Rh4SiP (R-3m)

The starting structure is a guess, made by putting other elements into another crystal's structure, and relaxing or resizing it with learned potentials.

We optimised the atoms and lattice with plane-wave r2SCAN in our DFT code, keeping the symmetry. For comparison we relaxed it with the hybrid HSE06 (our DFT code).

Computing times, on virtual CPUs of a shared AMD EPYC server
Method | k-points | One run
r2SCAN (our DFT code) | 11×11×11 | 58 s on 1 CPU
TM (VASP) | 11×11×11 | not given
r2SCAN+SOC (our DFT code) | 11×11×11 | 59 s on 2 CPUs
HSE06 (our DFT code) | 9×9×9 | 28 s on 8 CPUs
One run is the wall time to compute the 6-atom cell from scratch, at fixed geometry with those k-points, plus any analysis of its bands, orbitals and charges, which differs between methods.

The formation energy's elemental references include orthorhombic P. The plasma energy is the unscreened one, from the bands' slopes on the Fermi surface, which was sampled on a fine grid of its own, and not on the k-mesh. It is not the plasmon's energy, which is shifted by transitions between bands. Among metals that have been measured, Drude fits to optical data mostly come within 10% of such values for simple and noble metals. They are up to about 40% lower for transition metals and their compounds, and lower still for strongly correlated ones. The mean over directions is a root mean square. The resistivity is only the part that phonons cause in a perfect, ordered crystal, by the Boltzmann equation with harmonic phonons and no thermal expansion. In tests, half of 74 compounds measured 1.1 to 2 times r2SCAN's value, or 1.2 to 2.1 times PBEsol's, in part from their defects. A quarter measured more, carbides often several times as much, and a few about a third less than was computed. The mean over directions is the inverse of the mean conductivity, and is near a polycrystal's value. HSE06 tends to make a metal's bands too wide and its moments too large, so a GGA is often nearer to measurement.

The crystal is trigonal (R-3m). Its primitive cell in POSCAR format:
Rh4SiP
1.0
1.9613 3.397 0
-1.9613 3.397 0
0 -2.2647 6.3726
Si P Rh
1 1 4
Direct
0 0 0
0.5 0.5 0.5
0.127 0.127 0.3809
0.873 0.873 0.6191
0.377 0.377 0.131
0.623 0.623 0.869

Property | Method and value
Formation energy (eV/atom) | r2SCAN gives −0.810, HSE06 gives −0.967
Volume per atom (Å³) | r2SCAN gives 14.15, HSE06 gives 13.92
Resistivity from phonons at 300 K (mean over directions), in μΩ cm | r2SCAN gives 6.36
Drude plasma energy (mean over directions), in eV | r2SCAN gives 7.14

It has no band gap in r2SCAN, and the states at the Fermi level are mainly Rh d. It has none in HSE06 either.

At 0 K, r2SCAN finds no imaginary vibration in a supercell of 384 atoms.